Relaxed structures from a DFT study of an adatom of Ti on free-standing monolayer 1T-ZrS2

They can include metastable forms and reference structures, such as a clean host or a free molecule. Learned potentials proposed many of the starting structures, and made any amorphous part.

A slab (S72TiZr36, charge +2, net moment 2 μB), relaxed in r2SCAN+rVV10:
109
Lattice="22.0701 0 0 -11.035 19.1132 0 0 0 19" pbc="T T F"
S 20.21 1.048 7.541
S 18.355 4.242 7.54
S 11.014 16.961 7.542
S 1.875 1.109 7.571
S 5.531 1.097 7.644
S 9.199 1.087 7.649
S 12.865 1.083 7.637
S 16.537 1.063 7.574
S 0.059 4.251 7.566
S 14.666 4.256 7.606
S -1.832 7.425 7.579
S 1.877 7.425 7.634
S 16.531 7.423 7.595
S -3.682 10.617 7.572
S 0.017 10.618 7.589
S 3.702 10.611 7.637
S 11.017 10.608 7.649
S 14.694 10.609 7.597
S -5.522 13.806 7.576
S -1.831 13.811 7.585
S 1.853 13.808 7.606
S 5.533 13.789 7.63
S 9.182 13.763 7.604
S 12.856 13.794 7.598
S -7.359 17.001 7.587
S -3.672 17.008 7.598
S 0.008 17.003 7.612
S 3.682 16.994 7.607
S 7.352 16.977 7.573
S 3.722 4.27 7.65
S 7.357 4.26 7.697
S 11.027 4.255 7.678
S 5.531 7.424 7.691
S 9.188 7.428 7.698
S 12.854 7.423 7.651
S 7.362 10.608 7.671
Zr -1.831 3.265 8.818
Zr -10.961 19.08 8.82
Zr 16.452 3.225 8.961
Zr 1.957 3.254 9.021
Zr -3.692 6.408 9.022
Zr 0.006 6.418 9.033
Zr -5.519 9.57 9.015
Zr -1.839 9.574 9.001
Zr 1.841 9.576 9.045
Zr -7.346 12.735 9.017
Zr -3.672 12.746 9.012
Zr -0.001 12.749 9.029
Zr 9.179 15.822 8.964
Zr -9.171 15.898 9.027
Zr -5.502 15.919 9.009
Zr -1.834 15.924 9.035
Zr 1.835 15.926 9.049
Zr 5.503 15.912 9.034
Zr -7.314 19.095 9.042
Zr 3.656 19.109 9.037
Zr 7.316 19.089 8.955
Zr 5.567 3.184 9.147
Zr 9.201 3.19 9.121
Zr 12.837 3.183 9.118
Zr 3.701 6.415 9.14
Zr 11.032 6.377 9.133
Zr 14.7 6.403 9.086
Zr 5.524 9.559 9.11
Zr 9.199 9.551 9.129
Zr 12.87 9.555 9.069
Zr 3.668 12.745 9.057
Zr 7.336 12.711 9.11
Zr 11.055 12.715 9.085
Zr -3.661 19.106 9.058
Zr -0.004 19.103 9.067
Zr 7.368 6.378 9.159
S -1.843 5.253 10.409
S -9.249 18.077 10.415
S -0.04 2.103 10.482
S 3.644 2.111 10.506
S 11.043 2.104 10.546
S 14.755 2.128 10.488
S 18.402 2.165 10.485
S 1.81 5.29 10.501
S 12.897 5.31 10.541
S 16.57 5.289 10.457
S -3.672 8.49 10.455
S -0.018 8.493 10.472
S 3.656 8.517 10.544
S 14.735 8.51 10.499
S -5.513 11.683 10.457
S -1.845 11.675 10.455
S 1.827 11.686 10.488
S 5.503 11.697 10.536
S 9.205 11.7 10.537
S 12.896 11.693 10.499
S -7.359 14.873 10.461
S -3.686 14.861 10.46
S -0.002 14.862 10.478
S 3.687 14.878 10.491
S 7.379 14.898 10.485
S 11.024 14.891 10.46
S -5.529 18.036 10.483
S -1.84 18.036 10.498
S 9.234 18.041 10.487
S 1.856 18.05 10.496
S 5.556 18.073 10.467
S 7.362 2.095 10.555
S 5.509 5.307 10.577
S 9.207 5.302 10.577
S 7.353 8.512 10.572
S 11.056 8.509 10.551
Ti 20.192 1.042 11.46

A slab (S72TiZr36, charge +2, net moment 2 μB), relaxed in r2SCAN+rVV10:
109
Lattice="22.0701 0 0 -11.035 19.1132 0 0 0 19" pbc="T T F"
S 1.913 1.105 7.426
S 20.173 1.093 7.427
S 11.032 16.924 7.425
S 0.003 4.235 7.548
S -7.366 16.999 7.546
S 7.368 16.996 7.539
S 5.571 1.109 7.586
S 12.865 1.091 7.647
S 16.495 1.112 7.575
S 3.745 4.271 7.587
S 18.326 4.27 7.57
S -1.857 7.427 7.58
S 1.863 7.427 7.587
S 16.523 7.425 7.64
S -3.697 10.608 7.592
S 0.003 10.615 7.573
S 3.7 10.607 7.6
S 7.377 10.596 7.647
S 14.692 10.597 7.64
S 9.21 13.729 7.574
S 12.861 13.735 7.568
S -5.531 13.792 7.579
S -1.84 13.808 7.573
S 1.845 13.807 7.575
S 5.534 13.79 7.583
S -3.672 17.013 7.585
S 0.001 17.014 7.6
S 3.674 17.011 7.583
S 9.203 1.092 7.652
S 7.379 4.26 7.683
S 11.033 4.262 7.703
S 14.689 4.262 7.674
S 5.547 7.425 7.652
S 9.208 7.424 7.703
S 12.86 7.425 7.699
S 11.035 10.59 7.673
Zr 0.015 0.008 8.585
Zr 3.766 0.035 8.91
Zr 18.304 0.037 8.892
Zr 1.914 3.244 8.912
Zr 20.152 3.246 8.897
Zr 9.184 15.833 8.89
Zr 12.888 15.829 8.894
Zr 0.001 6.39 8.99
Zr -1.835 9.566 9.009
Zr 1.837 9.566 9.015
Zr -3.667 12.741 9.008
Zr 0.001 12.743 9.011
Zr 3.67 12.741 9.014
Zr -5.5 15.919 8.988
Zr -1.832 15.921 9.015
Zr 1.834 15.921 9.014
Zr 5.503 15.919 8.989
Zr 11.035 0.001 9.072
Zr 5.56 3.21 9.111
Zr 9.208 3.192 9.137
Zr 12.861 3.193 9.131
Zr 16.508 3.211 9.099
Zr -3.689 6.407 9.054
Zr 3.69 6.405 9.068
Zr 7.369 6.379 9.138
Zr 14.702 6.38 9.129
Zr 9.195 9.542 9.131
Zr 12.876 9.543 9.129
Zr -5.517 9.557 9.061
Zr 5.518 9.556 9.072
Zr -7.331 12.715 9.053
Zr 7.333 12.715 9.06
Zr 11.034 12.692 9.098
Zr -3.644 19.107 9.067
Zr 3.643 19.107 9.06
Zr 11.036 6.372 9.166
S 0 2.049 10.36
S 3.626 2.093 10.421
S 18.445 2.095 10.409
S -1.827 5.263 10.424
S 1.821 5.267 10.433
S -0.002 8.479 10.447
S -7.391 14.901 10.422
S -3.694 14.873 10.446
S 3.696 14.876 10.448
S 7.393 14.906 10.423
S 11.037 14.927 10.407
S -9.261 18.088 10.358
S -5.563 18.057 10.431
S 5.57 18.063 10.423
S 9.259 18.087 10.356
S 7.341 2.101 10.54
S 14.732 2.102 10.532
S 5.49 5.307 10.541
S 16.583 5.308 10.528
S -3.657 8.5 10.486
S 3.656 8.502 10.496
S 14.738 8.509 10.548
S -5.503 11.697 10.485
S -1.837 11.682 10.451
S 1.837 11.684 10.455
S 5.504 11.7 10.493
S 9.187 11.708 10.531
S 12.888 11.708 10.527
S 0.001 14.862 10.455
S -1.844 18.029 10.495
S 1.849 18.031 10.493
S 11.038 2.099 10.556
S 9.187 5.304 10.588
S 12.887 5.304 10.583
S 7.337 8.51 10.556
S 11.037 8.509 10.583
Ti 11.03 19.109 11.575

A slab (S72TiZr36, charge +2, net moment 2 μB), relaxed in r2SCAN+rVV10:
109
Lattice="22.0701 0 0 -11.035 19.1132 0 0 0 19" pbc="T T F"
S 1.934 1.115 7.369
S 20.139 1.116 7.368
S 11.037 16.884 7.37
S 0.001 4.24 7.525
S -7.363 16.994 7.526
S 7.365 16.994 7.525
S 5.583 1.111 7.57
S 16.489 1.111 7.57
S 3.754 4.279 7.569
S 18.318 4.279 7.569
S -1.861 7.431 7.582
S 1.863 7.431 7.582
S -3.698 10.607 7.604
S 0.001 10.616 7.58
S 3.701 10.607 7.603
S 9.208 13.725 7.569
S 12.866 13.725 7.57
S -5.529 13.787 7.583
S -1.841 13.806 7.58
S 1.844 13.807 7.579
S 5.533 13.787 7.582
S -3.669 17.011 7.583
S 0.001 17.015 7.604
S 3.671 17.012 7.583
S 9.208 1.093 7.653
S 12.864 1.092 7.653
S 7.388 4.265 7.68
S 11.036 4.263 7.71
S 14.686 4.265 7.681
S 5.55 7.428 7.652
S 9.211 7.425 7.709
S 12.863 7.426 7.711
S 16.521 7.428 7.653
S 7.378 10.594 7.652
S 11.037 10.586 7.68
S 14.693 10.593 7.653
Zr 0 0.002 8.417
Zr 3.766 0.03 8.883
Zr 18.305 0.032 8.883
Zr 1.91 3.246 8.883
Zr 20.161 3.247 8.884
Zr 9.181 15.836 8.883
Zr 12.893 15.836 8.885
Zr 0.001 6.395 8.98
Zr -1.836 9.567 9.019
Zr 1.838 9.567 9.017
Zr -3.668 12.74 9.019
Zr 0.001 12.743 9.016
Zr 3.67 12.74 9.017
Zr -5.496 15.917 8.982
Zr -1.83 15.922 9.017
Zr 1.834 15.921 9.017
Zr 5.5 15.918 8.98
Zr 11.036 0.002 9.08
Zr 5.556 3.208 9.091
Zr 9.208 3.193 9.14
Zr 12.863 3.193 9.138
Zr 16.514 3.208 9.093
Zr -3.691 6.403 9.059
Zr 3.693 6.403 9.059
Zr 7.369 6.377 9.139
Zr 14.703 6.378 9.142
Zr 9.196 9.543 9.138
Zr 12.876 9.543 9.142
Zr -5.517 9.556 9.078
Zr 5.52 9.556 9.078
Zr -7.335 12.715 9.058
Zr 7.337 12.715 9.059
Zr 11.036 12.695 9.093
Zr -3.643 19.11 9.06
Zr 3.646 19.109 9.061
Zr 11.037 6.372 9.173
S 0.002 1.993 10.276
S -9.308 18.119 10.278
S 9.311 18.117 10.277
S 3.619 2.09 10.394
S 18.454 2.089 10.394
S -1.817 5.254 10.416
S 1.819 5.254 10.415
S 0.002 8.473 10.448
S -7.393 14.911 10.417
S -3.696 14.878 10.449
S 3.699 14.877 10.448
S 7.396 14.912 10.416
S 11.036 14.937 10.395
S -5.575 18.062 10.417
S 5.578 18.062 10.416
S 7.335 2.1 10.533
S 14.738 2.101 10.534
S 5.487 5.302 10.533
S 16.587 5.302 10.534
S -3.653 8.497 10.496
S 3.656 8.496 10.495
S -5.504 11.701 10.496
S -1.835 11.683 10.46
S 1.838 11.682 10.459
S 5.506 11.701 10.495
S 9.188 11.712 10.533
S 12.885 11.713 10.534
S 0.001 14.863 10.459
S -1.849 18.031 10.496
S 1.851 18.03 10.496
S 11.037 2.099 10.562
S 9.185 5.303 10.592
S 12.887 5.302 10.593
S 7.336 8.508 10.56
S 11.035 8.509 10.593
S 14.737 8.508 10.563
Ti 0.001 0.001 11.632

A slab (S72TiZr36, charge +2), relaxed in r2SCAN+rVV10:
109
Lattice="22.0701 0 0 -11.035 19.1132 0 0 0 19" pbc="T T F"
S 1.896 1.096 7.523
S 20.175 1.095 7.523
S 11.035 16.925 7.522
S 0.001 4.241 7.64
S -7.363 16.995 7.638
S 7.364 16.994 7.639
S 5.586 1.119 7.661
S 9.204 1.091 7.746
S 12.867 1.091 7.747
S 16.485 1.119 7.662
S 3.761 4.279 7.661
S 18.31 4.279 7.662
S -1.857 7.43 7.69
S 1.858 7.43 7.69
S 5.547 7.426 7.746
S 16.525 7.426 7.746
S -3.693 10.61 7.703
S 0.001 10.617 7.686
S 3.695 10.61 7.704
S 7.378 10.599 7.746
S 14.693 10.598 7.745
S 9.211 13.717 7.661
S 12.86 13.718 7.66
S -5.529 13.791 7.689
S -1.84 13.805 7.685
S 1.842 13.806 7.686
S 5.531 13.791 7.691
S -3.671 17.008 7.689
S 0.001 17.009 7.704
S 3.673 17.008 7.691
S 7.383 4.263 7.772
S 11.036 4.264 7.798
S 14.688 4.263 7.773
S 9.21 7.426 7.798
S 12.861 7.426 7.798
S 11.036 10.589 7.772
Zr 0.002 0.001 8.786
Zr 9.203 15.815 8.95
Zr 12.87 15.815 8.949
Zr 3.774 0.061 8.95
Zr 18.297 0.063 8.951
Zr 1.94 3.237 8.952
Zr 20.13 3.237 8.951
Zr 0.001 6.378 9.103
Zr -1.833 9.565 9.122
Zr 1.834 9.565 9.123
Zr -3.667 12.743 9.122
Zr 0.001 12.743 9.13
Zr 3.669 12.744 9.123
Zr -5.509 15.924 9.101
Zr -1.834 15.919 9.122
Zr 1.836 15.919 9.123
Zr 5.512 15.925 9.103
Zr 11.036 0 9.163
Zr 5.573 3.218 9.208
Zr 9.212 3.192 9.23
Zr 12.858 3.192 9.231
Zr 16.497 3.219 9.209
Zr -3.683 6.411 9.165
Zr 3.684 6.412 9.164
Zr 7.37 6.383 9.23
Zr 14.701 6.384 9.23
Zr 9.193 9.541 9.23
Zr 12.878 9.541 9.23
Zr -5.516 9.558 9.162
Zr 5.517 9.558 9.163
Zr -7.324 12.718 9.163
Zr 7.325 12.718 9.165
Zr 11.035 12.679 9.207
Zr -3.64 19.099 9.164
Zr 3.642 19.099 9.165
Zr 11.036 6.372 9.265
S 0.001 2.092 10.511
S 3.629 2.095 10.494
S 18.443 2.095 10.495
S -1.831 5.248 10.516
S 1.832 5.248 10.516
S -7.405 14.905 10.514
S 7.407 14.905 10.516
S 11.036 14.925 10.493
S -9.224 18.068 10.51
S -5.575 18.076 10.514
S 5.576 18.076 10.516
S 9.226 18.068 10.512
S 7.342 2.102 10.632
S 14.729 2.103 10.633
S 5.492 5.308 10.632
S 16.579 5.308 10.633
S -3.659 8.5 10.596
S 0 8.475 10.557
S 3.66 8.499 10.596
S -5.504 11.695 10.595
S -1.838 11.682 10.566
S 1.839 11.682 10.566
S 5.505 11.695 10.597
S 9.186 11.705 10.632
S 12.887 11.705 10.632
S -3.696 14.877 10.556
S 0 14.866 10.566
S 3.697 14.877 10.557
S -1.845 18.034 10.596
S 1.845 18.034 10.597
S 11.035 2.098 10.652
S 9.186 5.304 10.682
S 12.886 5.304 10.682
S 7.335 8.509 10.651
S 11.036 8.508 10.681
S 14.737 8.509 10.651
Ti 0.001 0 11.478

A slab (S72TiZr36, net moment 2 μB), relaxed in r2SCAN+rVV10:
109
Lattice="22.0701 0 0 -11.035 19.1132 0 0 0 19" pbc="T T F"
S 1.863 1.045 7.594
S 5.53 1.061 7.641
S 16.542 1.071 7.628
S 20.243 1.055 7.609
S 3.686 4.235 7.626
S 0.005 4.25 7.606
S 18.38 4.253 7.627
S -1.841 7.428 7.646
S 1.84 7.427 7.635
S 5.522 7.425 7.646
S -3.678 10.617 7.65
S 0.003 10.616 7.643
S 3.68 10.618 7.637
S 7.366 10.619 7.645
S -1.836 13.804 7.649
S 1.843 13.804 7.644
S 5.523 13.808 7.635
S 9.21 13.804 7.624
S 12.881 13.795 7.639
S -7.344 16.984 7.631
S 3.683 16.995 7.647
S 7.358 16.986 7.606
S 11.061 16.98 7.593
S 9.2 1.064 7.659
S 12.874 1.073 7.664
S 7.362 4.245 7.656
S 11.042 4.247 7.675
S 14.703 4.254 7.658
S 9.203 7.429 7.663
S 12.878 7.426 7.673
S 16.544 7.428 7.662
S 11.04 10.615 7.653
S 14.715 10.615 7.656
S -5.513 13.802 7.65
S -3.673 16.989 7.652
S 0.002 16.992 7.652
Zr -1.838 3.209 9.004
Zr 1.846 3.16 9.034
Zr 16.509 3.212 9.048
Zr 9.223 15.933 9.031
Zr 7.338 19.102 9.004
Zr 0.004 0 9.06
Zr 3.667 0.005 9.053
Zr 5.509 3.181 9.086
Zr 9.186 3.187 9.102
Zr 12.857 3.182 9.129
Zr -3.675 6.386 9.086
Zr 0.017 6.365 9.083
Zr 3.67 6.357 9.085
Zr 7.349 6.373 9.094
Zr 11.028 6.376 9.113
Zr 14.709 6.389 9.128
Zr -5.516 9.566 9.091
Zr -1.83 9.557 9.081
Zr 1.85 9.551 9.084
Zr 5.521 9.555 9.075
Zr 9.191 9.564 9.093
Zr 12.868 9.565 9.098
Zr -3.675 12.745 9.089
Zr 0.006 12.739 9.086
Zr 3.689 12.737 9.083
Zr -7.357 12.751 9.091
Zr 7.364 12.757 9.084
Zr 11.037 12.752 9.084
Zr -5.522 15.931 9.09
Zr -1.84 15.925 9.09
Zr 1.844 15.921 9.083
Zr 5.531 15.918 9.083
Zr 12.866 15.938 9.051
Zr -3.685 19.11 9.095
Zr -0.007 19.108 9.094
Zr 3.668 19.105 9.087
S 3.666 2.119 10.518
S 7.35 2.12 10.536
S 14.729 2.124 10.533
S -1.837 5.28 10.514
S 1.839 5.303 10.513
S 5.509 5.303 10.53
S 9.189 5.308 10.545
S 16.562 5.297 10.532
S -3.671 8.49 10.529
S 0.003 8.487 10.521
S 3.679 8.494 10.52
S 7.353 8.498 10.532
S 11.034 8.503 10.543
S 14.719 8.505 10.548
S -5.513 11.682 10.533
S -1.834 11.676 10.526
S 1.845 11.678 10.523
S 5.519 11.681 10.52
S 9.199 11.692 10.528
S 12.876 11.689 10.533
S -7.365 14.874 10.52
S -3.676 14.865 10.531
S 0.007 14.864 10.527
S 3.688 14.868 10.522
S 7.364 14.87 10.511
S 11.034 14.88 10.515
S -1.837 18.047 10.535
S 1.848 18.049 10.531
S -9.209 18.059 10.52
S -5.528 18.055 10.522
S 5.545 18.065 10.514
S 11.03 2.115 10.55
S 18.363 2.143 10.577
S 0.043 2.167 10.572
S 12.875 5.31 10.558
S 9.181 17.992 10.57
Ti 20.25 1.05 11.407

A slab (S72TiZr36, net moment 4 μB), relaxed in r2SCAN+rVV10:
109
Lattice="22.0701 0 0 -11.035 19.1132 0 0 0 19" pbc="T T F"
S 1.852 1.066 7.593
S 5.523 1.072 7.62
S 9.199 1.07 7.632
S 12.874 1.073 7.627
S 16.542 1.067 7.599
S 20.231 1.062 7.608
S 0.01 4.256 7.593
S 3.694 4.256 7.617
S 7.36 4.255 7.646
S 14.701 4.257 7.623
S 18.382 4.256 7.596
S -1.839 7.433 7.619
S 1.851 7.433 7.619
S 5.526 7.432 7.645
S 12.87 7.431 7.65
S 16.543 7.432 7.623
S -3.679 10.618 7.622
S 0.003 10.618 7.622
S 3.687 10.617 7.631
S 7.364 10.617 7.649
S 11.032 10.616 7.65
S 14.707 10.615 7.633
S -5.519 13.804 7.622
S -1.837 13.806 7.613
S 1.844 13.806 7.624
S 5.527 13.798 7.626
S 9.198 13.788 7.622
S 12.869 13.797 7.624
S -7.356 16.99 7.619
S -3.677 16.993 7.623
S 0.004 16.993 7.625
S 3.682 16.992 7.625
S 7.356 16.978 7.599
S 11.038 16.977 7.596
S 11.037 4.255 7.65
S 9.199 7.434 7.654
Zr -1.837 3.234 8.982
Zr 1.892 3.216 9.011
Zr 16.504 3.217 9.016
Zr 9.199 15.867 9.015
Zr -10.993 19.091 8.981
Zr 7.32 19.092 8.984
Zr 3.7 -0.001 9.054
Zr 14.696 0 9.062
Zr 5.538 3.184 9.089
Zr 9.197 3.189 9.083
Zr 12.857 3.183 9.095
Zr -3.685 6.391 9.056
Zr 0.011 6.391 9.054
Zr 3.688 6.389 9.088
Zr 7.362 6.374 9.1
Zr 11.033 6.374 9.103
Zr 14.707 6.39 9.094
Zr -5.515 9.566 9.066
Zr -1.837 9.565 9.057
Zr 1.841 9.566 9.063
Zr 5.521 9.556 9.082
Zr 9.197 9.554 9.103
Zr 12.874 9.556 9.084
Zr -7.347 12.739 9.066
Zr -3.673 12.745 9.062
Zr -0.001 12.745 9.063
Zr 3.672 12.74 9.067
Zr 7.345 12.728 9.095
Zr 11.049 12.726 9.094
Zr -9.182 15.912 9.057
Zr -5.51 15.926 9.058
Zr -1.837 15.925 9.063
Zr 1.836 15.926 9.062
Zr 5.509 15.913 9.062
Zr -3.67 19.11 9.065
Zr -0.006 19.11 9.069
S 0.044 2.149 10.538
S 3.666 2.128 10.497
S 7.359 2.117 10.521
S 11.034 2.117 10.525
S 14.73 2.128 10.504
S 18.353 2.15 10.542
S -1.836 5.284 10.495
S 1.837 5.297 10.497
S 5.511 5.306 10.535
S 9.196 5.303 10.538
S 12.883 5.307 10.54
S 16.56 5.298 10.502
S -3.672 8.491 10.504
S -0.002 8.49 10.503
S 3.673 8.5 10.52
S 7.351 8.499 10.537
S 11.043 8.5 10.539
S 14.723 8.502 10.524
S -5.512 11.683 10.516
S -1.837 11.678 10.503
S 1.838 11.682 10.516
S 5.511 11.683 10.524
S 9.198 11.689 10.539
S 12.885 11.685 10.524
S -7.357 14.873 10.505
S -3.679 14.868 10.504
S 0.003 14.868 10.505
S 3.683 14.872 10.508
S 7.369 14.877 10.503
S 11.028 14.878 10.502
S -1.839 18.05 10.517
S 9.199 18.005 10.543
S -9.217 18.067 10.495
S -5.523 18.053 10.504
S 1.847 18.052 10.509
S 5.543 18.066 10.5
Ti 20.235 1.065 11.407

A slab (S72TiZr36), relaxed in r2SCAN+rVV10:
109
Lattice="22.0701 0 0 -11.035 19.1132 0 0 0 19" pbc="T T F"
S 9.197 7.434 7.833
S 5.521 1.048 7.9
S 9.197 1.049 7.875
S 12.872 1.047 7.901
S 3.671 4.245 7.889
S 7.354 4.24 7.853
S 11.039 4.241 7.854
S 14.721 4.246 7.891
S -1.839 7.44 7.941
S 1.826 7.445 7.9
S 5.508 7.435 7.852
S 12.885 7.436 7.854
S 16.566 7.446 7.902
S -3.677 10.624 7.898
S -0.002 10.624 7.897
S 3.665 10.627 7.874
S 7.352 10.628 7.852
S 11.042 10.628 7.853
S 14.727 10.627 7.876
S -5.513 13.804 7.896
S -1.839 13.806 7.89
S 1.835 13.805 7.896
S 5.503 13.811 7.899
S 9.197 13.814 7.889
S 12.891 13.811 7.9
S -7.351 16.989 7.938
S -3.675 16.989 7.896
S -0.003 16.989 7.897
S 3.673 16.988 7.939
S 1.876 1.043 7.963
S 16.515 1.043 7.963
S 0 4.292 7.964
S 18.39 4.293 7.963
S 7.321 16.97 7.963
S 11.071 16.969 7.962
S 20.232 1.064 8.542
Zr 7.374 0.007 9.339
Zr 11.018 0.007 9.341
Zr 5.52 3.193 9.319
Zr 9.198 3.196 9.297
Zr 12.876 3.194 9.32
Zr 3.685 6.371 9.319
Zr 7.358 6.374 9.274
Zr 11.034 6.374 9.275
Zr 14.709 6.369 9.321
Zr -1.839 9.579 9.34
Zr 1.853 9.571 9.339
Zr 5.526 9.555 9.294
Zr 9.196 9.556 9.274
Zr 12.867 9.553 9.297
Zr 16.539 9.571 9.342
Zr -3.675 12.746 9.332
Zr -0.002 12.746 9.331
Zr 3.675 12.726 9.338
Zr 7.362 12.741 9.318
Zr 11.03 12.739 9.319
Zr 14.717 12.726 9.339
Zr -5.499 15.919 9.337
Zr -1.838 15.926 9.331
Zr 1.824 15.92 9.339
Zr 3.742 -0.001 9.383
Zr 14.65 0.001 9.385
Zr 1.853 3.195 9.375
Zr 16.545 3.193 9.378
Zr -3.708 6.431 9.387
Zr 0.03 6.429 9.385
Zr -9.16 15.875 9.382
Zr 5.485 15.876 9.383
Zr 9.197 15.916 9.376
Zr -1.841 3.418 9.462
Zr -10.836 18.999 9.461
Zr 7.158 19.001 9.462
S 5.538 5.322 10.746
S 9.196 5.321 10.724
S 12.856 5.322 10.748
S 7.365 8.492 10.723
S 11.026 8.492 10.725
S 9.196 11.66 10.746
S 3.736 2.138 10.801
S 7.374 2.136 10.755
S 11.017 2.135 10.756
S 14.655 2.137 10.804
S 1.88 5.354 10.802
S 16.513 5.355 10.804
S -3.686 8.544 10.805
S 0.009 8.544 10.803
S 3.697 8.507 10.755
S 14.696 8.507 10.757
S -5.512 11.686 10.783
S -1.839 11.697 10.783
S 1.835 11.685 10.781
S 5.518 11.662 10.754
S 12.875 11.662 10.756
S -7.32 14.837 10.802
S 3.642 14.836 10.802
S 7.338 14.811 10.802
S 11.054 14.812 10.802
S -3.667 14.861 10.781
S -0.012 14.86 10.782
S -5.473 18.037 10.802
S -1.839 18.047 10.782
S 1.795 18.036 10.803
S 0.149 2.21 10.949
S 18.247 2.209 10.948
S -1.838 5.437 10.917
S 9.197 17.884 10.949
S -9.086 17.99 10.914
S 5.409 17.99 10.916
Ti 20.233 1.064 11.167

A slab (S72TiZr36, charge +1, net moment 3 μB), relaxed in r2SCAN+rVV10:
109
Lattice="22.0701 0 0 -11.035 19.1132 0 0 0 19" pbc="T T F"
S 1.852 1.068 7.599
S 5.521 1.075 7.63
S 9.196 1.075 7.63
S 12.872 1.077 7.624
S 16.547 1.072 7.591
S 20.234 1.065 7.605
S 0.011 4.253 7.598
S 3.694 4.255 7.625
S 14.7 4.258 7.626
S 18.385 4.254 7.596
S -1.838 7.427 7.612
S 1.852 7.427 7.623
S 5.526 7.429 7.649
S 16.541 7.429 7.629
S -3.683 10.614 7.607
S 0.004 10.614 7.602
S 3.69 10.611 7.619
S 7.366 10.612 7.647
S 14.705 10.613 7.629
S -5.523 13.804 7.608
S -1.84 13.806 7.597
S 1.844 13.803 7.597
S 5.529 13.796 7.612
S 9.2 13.786 7.611
S 12.868 13.796 7.623
S -7.358 16.995 7.614
S -3.68 16.998 7.61
S 0 16.998 7.604
S 3.683 16.996 7.601
S 7.359 16.985 7.582
S 11.04 16.983 7.587
S 7.359 4.254 7.654
S 11.036 4.256 7.656
S 9.199 7.433 7.667
S 12.87 7.43 7.656
S 11.032 10.613 7.652
Zr 14.697 -0.001 9.044
Zr -1.838 3.227 8.984
Zr 1.889 3.216 9.019
Zr 16.506 3.214 9.013
Zr -1.839 9.562 9.042
Zr 1.84 9.564 9.049
Zr -3.675 12.744 9.039
Zr -0.001 12.744 9.034
Zr 3.673 12.74 9.043
Zr -9.184 15.914 9.046
Zr -5.512 15.926 9.046
Zr -1.838 15.926 9.04
Zr 1.835 15.926 9.032
Zr 5.508 15.916 9.036
Zr 9.198 15.868 8.995
Zr -10.999 19.093 8.981
Zr 7.325 19.095 8.974
Zr 3.696 0 9.056
Zr 5.537 3.184 9.095
Zr 9.198 3.189 9.087
Zr 12.859 3.184 9.095
Zr -3.684 6.387 9.052
Zr 0.008 6.388 9.051
Zr 3.687 6.389 9.091
Zr 7.362 6.374 9.104
Zr 11.034 6.374 9.11
Zr 14.709 6.388 9.097
Zr -5.515 9.564 9.058
Zr 5.521 9.556 9.078
Zr 9.198 9.554 9.106
Zr 12.874 9.555 9.085
Zr -7.349 12.74 9.056
Zr 7.345 12.729 9.079
Zr 11.049 12.727 9.089
Zr -3.672 19.11 9.06
Zr -0.005 19.111 9.056
S 0.038 2.145 10.539
S 3.667 2.124 10.501
S 7.358 2.112 10.523
S 11.036 2.11 10.521
S 14.73 2.121 10.495
S 18.352 2.146 10.538
S -1.838 5.286 10.487
S 1.833 5.301 10.499
S 5.511 5.307 10.532
S 9.196 5.303 10.542
S 12.884 5.305 10.536
S 16.563 5.298 10.499
S -3.671 8.494 10.493
S -0.002 8.495 10.49
S 3.668 8.504 10.515
S 7.349 8.501 10.537
S 11.043 8.501 10.542
S 14.726 8.504 10.523
S -5.509 11.686 10.494
S -1.836 11.683 10.479
S 1.836 11.686 10.484
S 5.507 11.69 10.509
S 9.195 11.694 10.526
S 12.886 11.689 10.519
S -7.357 14.872 10.492
S -3.675 14.865 10.483
S 0.004 14.866 10.476
S 3.681 14.872 10.478
S 7.365 14.881 10.48
S 11.027 14.881 10.488
S -5.521 18.048 10.496
S -1.836 18.044 10.494
S 1.848 18.047 10.486
S 9.196 18.002 10.53
S -9.218 18.062 10.486
S 5.54 18.061 10.474
Ti 20.231 1.056 11.418
